Relaxed surfaces of AgBi2Te4 (P-3m1)

Miller indices refer to the conventional cell with roughly a = 4.4 Å, c = 27.3 Å. A slab's termination, or an adsorbate's site, needn't be the most stable one. Unless it was free, the lattice is the bulk crystal's, which may come from another functional.

A (0001) slab (2 Ag, 4 Bi and 8 Te atoms), relaxed in RPBE:
14
Lattice="4.3574 0 0 -2.1787 3.7736 0 0 0 39.3776" pbc="T T F"
Te 0 2.516 4.089
Bi 0 0 5.864
Te 2.179 1.258 7.996
Bi 0 2.516 10.131
Te 0 0 11.905
Te 2.179 1.258 17.584
Ag 0 2.516 18.882
Ag 2.179 1.258 20.496
Te 0 2.516 21.794
Te 0 0 27.473
Bi 2.179 1.258 29.247
Te 0 2.516 31.382
Bi 0 0 33.513
Te 2.179 1.258 35.289
